Relaxed surfaces of ScN (Fm-3m)

Miller indices refer to the conventional cell with roughly a = 4.5 Å. A slab's termination, or an adsorbate's site, needn't be the most stable one. Unless it was free, the lattice is the bulk crystal's, which may come from another functional.

A (100) slab (4 N and 4 Sc atoms), relaxed in RPBE:
8
Lattice="3.2137 0 0 0 3.2137 0 0 0 21.7174" pbc="T T F"
Sc 0 0 7.519
N 1.607 1.607 7.502
N 0 0 9.71
Sc 1.607 1.607 9.718
Sc 0 0 12
N 1.607 1.607 12.007
N 0 0 14.215
Sc 1.607 1.607 14.198

A (100) slab with H added as an adsorbate (1 H, 16 N and 16 Sc atoms), relaxed in RPBE with the first 16 atoms held:
33
Lattice="6.4275 0 0 0 6.4275 0 0 0 21.7174" pbc="T T F"
Sc 0 0 6.269
Sc 3.214 0 6.269
N 1.607 1.607 6.252
N 4.821 1.607 6.252
Sc 0 3.214 6.269
Sc 3.214 3.214 6.269
N 1.607 4.821 6.252
N 4.821 4.821 6.252
N 0 0 8.46
N 3.214 0 8.46
Sc 1.607 1.607 8.468
Sc 4.821 1.607 8.468
N 0 3.214 8.46
N 3.214 3.214 8.46
Sc 1.607 4.821 8.468
Sc 4.821 4.821 8.468
Sc 0 0 10.681
Sc 3.213 0 10.731
Sc 0 3.214 10.731
Sc 3.213 3.214 10.693
N 1.598 1.598 10.78
N 4.829 1.598 10.781
N 1.598 4.829 10.781
N 4.829 4.829 10.781
Sc 1.649 1.649 12.922
Sc 4.778 1.649 12.922
Sc 1.648 4.778 12.922
Sc 4.778 4.778 12.922
N 3.212 0 12.997
N -0.001 3.213 12.997
N 3.213 3.213 12.975
N 6.426 0 13.144
H 6.427 0 14.184
